Relaxed structures: amorphous Ta45Si33Al22 oxide

A learned potential made each cell by melting and quenching, and set its density. DFT then relaxed only the atoms.

A cell of the glass (Al6O55Si8Ta12), relaxed in r2SCAN:
81
Lattice="10.749 0 0 0 10.749 0 0 0 10.749" pbc="T T T"
O 7.601 4.786 0.107
O 0.856 9.355 0.25
Si 7.308 0.837 0.885
O 5.723 1.088 1.022
Ta 1.794 2.589 1.031
O 3.036 0.439 1.123
O 7.634 7.301 1.072
O 7.736 10.025 1.115
Al 2.151 9.665 1.358
O 3.269 8.363 1.512
O 3.661 2.714 1.625
O 0.418 1.556 1.743
Si 4.306 1.237 1.801
O 8.258 1.757 1.774
O 1.234 4.138 1.805
Ta 7.807 5.562 1.885
O 9.555 5.271 2.331
Ta 7.766 8.622 2.443
Al 9.716 1.636 2.715
O 5.68 8.854 2.682
O 6.524 4.565 2.765
Si 4.193 8.035 2.758
O 1.279 9.95 2.84
O 4.536 6.524 2.984
O 9.525 8.71 3.001
Al 0.184 4.512 3.161
O 4.669 0.734 3.328
O 7.593 6.894 3.538
O 9.99 3.061 3.758
Al 5.151 5.115 3.751
O 9.571 0.403 3.994
O 7.307 9.956 3.954
O 3.805 4.135 4.113
O 3.743 8.958 4.063
Ta 0.164 9.549 4.169
Ta 5.33 10.011 4.361
O 1.04 4.791 4.601
O 0.995 7.934 4.706
Al 7.584 6.077 5.1
O 8.068 2.188 5.166
O 8.756 4.835 5.233
Si 9.266 3.326 5.253
O 5.986 5.405 5.332
Ta 8.141 0.327 5.434
O 2.268 2.288 5.356
O 0.978 10.679 5.473
Ta 2.661 4.217 5.555
O 5.595 8.5 5.717
O 6.277 0.244 5.825
O 2.737 6.185 5.912
O 9.299 9.346 5.964
Si 1.634 7.298 6.055
Si 1.965 0.979 6.188
O 7.781 7.213 6.445
O 3.3 0.103 6.62
O 10.119 2.969 6.551
O 0.162 7.014 6.844
O 4.088 4.048 6.854
Al 5.508 4.959 7.004
O 2.318 8.429 6.976
O 8.612 0.746 7.342
Ta 9.361 7.885 7.317
O 1.519 4.282 7.46
Ta 6.003 8.224 7.456
O 1.264 1.396 7.592
Si 3.081 9.631 7.682
O 6.938 4.322 7.881
O 5.501 6.537 7.885
Ta 0.522 3.02 8.172
O 4.563 9.207 8.217
O 7.636 9.071 8.308
O 8.885 6.522 8.699
O 10.164 9.09 8.724
O 2.081 10.058 8.886
Ta 8.671 10.667 8.93
O 9.635 3.673 9.105
Ta 8.216 4.832 9.099
O 10.381 0.522 9.589
Si 0.625 9.936 9.56
O 7.6 0.992 10.008
O 1.442 2.834 9.975

A cell of the glass (Al5O53Si9Ta11), relaxed in r2SCAN:
78
Lattice="10.6412 0 0 0 10.6412 0 0 0 10.6412" pbc="T T T"
O 0.366 5.369 0.07
O 2.916 4.856 0.603
O 8.454 6.486 0.551
O 5.815 6.105 1.236
O 3.223 7.756 1.188
O 2.684 2.027 1.485
Ta 3.972 6.124 1.497
Ta 10.048 6.201 1.5
O 6.759 1.608 1.59
O 0.631 7.512 1.83
O 1.838 10.191 2.412
O 10.109 4.813 2.743
Al 1.893 1.266 2.839
Ta 2.194 8.486 2.826
Si 6.956 0.975 3.077
O 0.192 1.654 3.064
O 3.458 5.949 3.249
O 8.405 0.266 3.273
O 8.981 7.196 3.595
O 5.828 10.561 3.576
O 7.101 5.28 3.72
O 3.915 8.758 3.652
O 6.442 7.944 3.913
O 7.233 2.302 4.007
O 1.586 4.079 4.004
Si 7.519 6.748 4.212
Si 5.374 9.124 4.231
Ta 9.522 1.454 4.319
Si 0.024 4.489 4.276
O 1.153 8.132 4.302
O 2.649 1.35 4.445
Al 6.568 3.838 4.517
O 4.826 3.88 4.474
O 9.755 3.291 4.892
Ta 3.186 4.661 4.892
Al 10.284 7.429 4.853
O 10.608 5.765 5.222
O 10.42 0.314 5.461
O 7.632 6.578 5.861
O 5.258 9.247 5.86
O 3.062 6.093 6.093
O 9.641 8.492 6.087
O 8.173 1.087 6.226
Ta 2.81 1.534 6.28
O 2.826 3.477 6.311
O 7.252 3.94 6.283
Ta 9.164 10.103 6.825
O 4.588 1.676 6.886
Si 7.018 5.5 6.895
O 5.405 5.609 6.876
O 2.994 10.27 6.868
Al 7.904 2.529 7.241
Si 4.313 9.433 7.155
O 1.309 1.717 7.474
O 7.683 9.466 7.845
Ta 3.868 6.184 7.886
O 3.94 8.027 7.885
O 9.435 2.731 8.056
O 7.557 5.645 8.397
O 5.255 10.135 8.383
O 10.116 10.589 8.354
Al 5.105 1.362 8.504
O 6.72 2.15 8.579
O 2.285 5.52 8.788
Ta 0.114 1.646 8.917
Si 6.707 9.484 9.143
O 4.971 5.835 9.429
O 3.951 1.784 9.739
O 6.594 7.999 9.744
O 1.576 3.158 9.876
O 6.994 0.114 10.094
O 1.422 0.778 10.112
Si 1.75 4.773 10.118
Ta 6.833 5.971 10.192
Si 2.548 1.863 10.547
O 9.271 1.863 10.495
Ta 7.475 2.064 10.517
O 7.145 3.987 10.526

A cell of the glass (Al6O55Si8Ta12), relaxed in r2SCAN:
81
Lattice="10.749 0 0 0 10.749 0 0 0 10.749" pbc="T T T"
O 3.012 4.108 0.284
O 6.44 8.517 0.516
Al 3.053 9.89 0.619
Ta 4.72 3.584 0.885
O 8.285 6.358 1.121
O 4.624 10.231 1.318
O 5.768 4.985 1.434
O 0.796 4.924 1.553
Si 5.982 9.541 1.726
O 1.773 9.729 1.809
Al 7.375 5.23 2.129
O 8.209 3.718 2.176
O 7.277 10.432 2.175
O 4.619 2.582 2.531
O 0.306 7.121 2.625
O 9.867 9.753 2.58
O 5.638 8.607 3.045
Ta 0.728 8.806 3.07
Si 8.619 10.638 3.084
O 9.074 1.439 3.164
Al 0.497 5.436 3.278
Si 8.979 3.046 3.386
O 10.4 3.842 3.749
O 7.153 5.823 3.743
O 2.631 8.332 3.785
O 2.082 5.387 4.106
Si 4.681 2.594 4.155
Ta 4.337 8.051 4.253
O 4.678 6.262 4.51
O 5.546 3.864 4.644
O 8.349 10.051 4.593
O 3.156 2.791 4.701
Si 6.076 5.384 4.839
O 8.329 3.338 4.871
O 5.188 1.281 4.977
O 10.451 5.983 5.047
O 0.261 8.629 4.988
Ta 2.521 4.339 5.546
Ta 9.752 4.127 5.903
O 4.622 8.934 5.869
Si 10.602 7.368 5.953
O 0.929 3.901 6.331
O 6.493 5.779 6.323
O 9.012 7.701 6.38
Ta 8.214 9.624 6.41
O 7.052 0.24 6.729
O 3.656 4.989 6.841
Ta 5.215 0.968 6.899
O 9.594 2.601 7.087
O 8.95 5.217 7.11
O 6.822 8.38 7.055
Al 7.782 6.576 7.191
O 3.344 1.158 7.283
O 0.753 7.221 7.28
Si 5.2 8.657 7.401
O 5.817 2.444 7.724
O 2.443 9.222 7.791
O 9.433 10.024 7.767
O 4.612 7.374 8.107
O 5.096 10.111 8.081
O 0.715 1.362 8.364
Al 4.252 5.664 8.368
Ta 2.172 0.231 8.498
Ta 9.81 2.457 8.934
O 7.609 6.76 8.963
Ta 1.825 7.768 8.995
Al 6.362 3.299 9.168
O 2.648 5.951 9.163
O 8.116 3.169 9.284
O 5.337 4.705 9.312
O 0.673 9.603 9.412
Si 9.891 10.073 9.353
O 0.205 3.792 9.703
O 9.473 0.795 9.884
O 0.548 6.762 10.141
O 2.847 0.449 10.184
O 9.079 8.964 10.228
O 2.883 8.42 10.383
O 5.687 2.452 10.582
Ta 1.316 5.047 10.57
Ta 7.895 7.573 10.563

A cell of the glass (Al5O53Si9Ta11), relaxed in r2SCAN:
78
Lattice="10.6412 0 0 0 10.6412 0 0 0 10.6412" pbc="T T T"
O 9.096 0.689 0.042
O 10.49 2.899 0.447
O 4.721 5.126 0.726
Si 1.11 3.798 0.924
O 0.482 5.339 0.9
Si 9.633 1.705 1.17
O 7.361 5.86 1.187
Al 8.365 7.262 1.451
Ta 4.162 7.434 1.715
Si 6.057 5.149 1.767
O 7.239 8.508 1.953
O 2.377 7.107 2.081
O 10.609 0.928 2.172
O 6.337 3.69 2.248
O 8.493 2.082 2.299
O 9.857 7.324 2.277
O 1.58 3.479 2.418
Al 0.692 6.521 2.358
O 4.622 9.007 2.44
O 5.299 6.284 2.746
O 6.082 0.775 2.897
Ta 6.506 9.651 3.237
Al 6.793 2.367 3.286
O 8.301 10.213 3.681
Ta 9.542 1.011 3.812
O 0.841 5.631 3.875
O 0.473 10.47 4.186
Ta 1.385 3.676 4.306
O 10.514 2.639 4.473
O 5.62 2.994 4.553
O 3.06 5.006 4.552
O 7.948 2.061 4.741
O 5.9 8.932 4.908
O 2.773 2.612 4.951
O 0.996 8.014 5.009
O 3.644 7.477 5.058
Ta 2.038 6.505 5.347
Ta 4.322 3.763 5.485
O 7.174 6.799 5.622
Ta 0.116 9.571 5.709
O 9.481 0.528 5.888
O 9.148 8.577 5.929
Ta 5.347 7.355 5.962
O 5.005 5.487 6.133
O 1.056 4.591 6.206
O 9.689 6.058 6.176
Si 8.541 7.161 6.364
Ta 8.381 1.946 6.678
O 9.194 3.624 6.877
Si 10.289 4.827 7.042
O 1.315 10.152 7.025
O 4.348 2.976 7.162
O 2.184 6.83 7.225
O 6.669 1.774 7.456
O 4.981 7.929 7.752
O 8.21 7.215 7.945
O 9.308 1.318 8.233
O 3.078 1.093 8.319
Si 2.034 10.514 8.443
Ta 4.912 1.687 8.462
O 10.475 5.178 8.596
O 2.862 9.183 8.841
Ta 2.927 7.229 8.895
O 9.371 9.395 8.875
O 3.655 5.445 9.102
O 5.332 10.62 9.111
Si 8.392 8.15 9.229
Si 9.825 0.253 9.308
Al 5.378 8.885 9.285
O 0.81 0.247 9.45
O 4.807 2.986 9.83
O 1.395 7.12 9.849
O 6.983 8.561 9.798
Al 10.58 6.153 10.01
Si 3.908 4.301 10.22
O 9.173 7.219 10.353
O 4.346 7.837 10.424
O 2.43 3.754 10.635

A cell of the glass (Al6O55Si8Ta12), relaxed in r2SCAN:
81
Lattice="10.749 0 0 0 10.749 0 0 0 10.749" pbc="T T T"
O 4.443 2.747 0.321
O 3.297 8.025 0.346
O 6.139 6.887 0.406
Si 0.336 4.955 0.935
Si 6.748 10.614 0.992
Si 4.323 1.312 1.057
O 0.389 3.378 1.209
O 1.85 5.57 1.152
O 8.28 0.069 1.438
Si 6.74 7.72 1.635
O 6.205 9.221 1.554
O 5.786 0.985 1.681
O 8.363 7.627 1.734
Ta 1.227 1.801 1.818
Ta 2.424 7.226 1.802
O 3.076 1.33 2.101
O 10.172 5.665 2.069
O 0.756 7.956 2.073
O 10.655 0.539 2.207
Si 9.184 0.071 2.757
Ta 9.805 7.305 2.94
O 6.161 7.239 3.058
O 3.305 7.12 3.421
O 9.42 9.349 3.421
O 1.207 2.457 3.569
O 8.436 1.043 3.829
O 2.567 4.749 4.365
O 8.539 6.547 4.366
O 0.034 7.715 4.65
Al 3.594 6.02 4.836
O 7.923 3.834 4.935
O 10.704 4.798 4.868
Ta 6.493 7.407 4.905
Ta 7.432 2.088 5.104
Ta 1.366 3.512 5.107
O 5.365 5.765 5.082
O 5.607 2.012 5.337
O 7.682 8.914 5.253
Al 9.089 5.089 5.363
Ta 9.565 8.813 5.556
O 5.163 8.365 5.808
O 2.806 2.651 6.014
O 10.288 10.415 6.05
O 10.667 2.452 6.088
Al 4.395 2.398 6.636
O 3.525 6.039 6.642
O 8.096 1.518 6.714
O 7.067 6.533 6.661
Al 5.309 5.621 6.943
O 9.178 5.053 7.153
O 9.291 7.885 7.208
O 5.703 0.111 7.288
O 5.239 3.864 7.316
Ta 10.298 1.153 7.387
Al 5.303 9.148 7.407
O 1.236 4.684 7.59
Si 7.833 7.484 7.819
O 1.282 0.787 7.92
O 6.948 8.817 8.032
Al 2.655 5.641 8.116
Ta 7.147 0.523 8.445
O 3.892 1.837 8.374
Ta 10.357 4.467 8.426
O 9.051 0.176 8.524
O 5.364 6.488 8.541
O 3.977 9.058 8.535
O 10.08 2.687 8.696
O 2.156 7.071 8.93
O 6.57 2.178 8.972
O 3.513 4.559 9.201
O 7.893 6.619 9.193
Ta 2.596 0.596 9.352
Ta 4.961 3.402 9.361
Si 2.864 8.374 9.499
Si 6.402 6.165 9.736
O 1.834 9.623 9.674
O 6.328 4.58 10.001
O 6.738 10.555 10.146
O 10.534 5.227 10.183
O 1.642 1.536 10.608
O 3.987 0.223 10.664

A cell of the glass (Al6O57Si9Ta12), relaxed in r2SCAN:
84
Lattice="10.8895 0 0 0 10.8895 0 0 0 10.8895" pbc="T T T"
O 4.099 8.345 0.294
Ta 7.181 0.545 0.492
O 2.362 3.468 0.522
Ta 1.761 5.227 0.589
O 6.467 7.196 0.634
Ta 3.71 10.147 0.564
O 1.498 9.362 0.852
O 5.495 10.623 0.88
O 7.925 9.697 1.346
Si 10.026 1.428 1.496
O 8.385 1.553 1.549
O 0.267 4.882 1.755
O 10.411 10.829 1.824
Ta 7.409 8.045 1.972
O 3.2 0.157 2.104
O 2.701 5.827 2.193
Al 0.632 9.724 2.449
O 10.759 2.398 2.542
O 8.339 6.608 2.84
Si 10.874 3.919 3.027
O 10.536 8.419 3.122
O 6.168 8.507 3.184
O 9.406 4.278 3.629
Si 2.966 0.052 3.737
O 1.607 10.083 3.815
Ta 2.713 5.924 4.045
O 1.274 4.061 4.061
Si 8.548 5.559 4.075
O 2.824 1.589 4.188
O 3.993 7.237 4.227
O 4.181 10.153 4.428
Al 5.001 8.658 4.455
O 1.198 6.772 4.621
O 7.073 5.174 4.67
O 3.878 4.584 4.928
Ta 10.389 7.933 4.899
O 5.86 2.472 5.185
O 9.474 6.305 5.183
O 8.679 8.814 5.205
Ta 1.821 2.607 5.483
Ta 5.646 4.231 5.529
O 0.325 1.789 5.648
O 7.178 10.859 5.883
O 5.99 8.513 6.019
Si 7.524 9.348 6.234
Al 6.904 1.581 6.327
O 0.517 8.61 6.369
O 8.204 2.728 6.486
O 3.037 1.571 6.777
O 3.135 7.816 6.814
O 1.75 4.013 6.862
O 5.663 4.333 7.344
Si 1.609 7.829 7.311
Al 4.679 8.456 7.336
O 0.936 6.382 7.6
O 10.106 4.354 7.675
O 8.081 9.122 7.718
O 4.507 10.137 7.68
O 5.867 1.661 7.839
Si 9.033 3.135 7.799
Si 0.77 4.801 7.866
Ta 4.063 0.979 8.142
O 9.789 1.822 8.351
O 5.226 7.479 8.671
O 1.6 8.586 8.771
O 7.858 3.562 8.869
O 1.465 1.648 9.107
O 3.999 2.815 9.146
Al 8.946 9.687 9.099
Ta 6.009 3.381 9.216
O 10.588 10.477 9.329
Si 10.837 1.21 9.407
O 1.293 4.452 9.392
Al 2.333 3.016 9.728
O 7.88 10.874 9.81
O 3.482 0.227 9.913
O 5.749 4.977 10.124
O 9.552 8.37 10.111
Ta 4.965 6.773 10.331
Ta 0.515 8.543 10.292
O 3.318 5.953 10.484
O 6.293 2.099 10.606
O 0.764 6.795 10.778
O 10.466 1.807 10.87
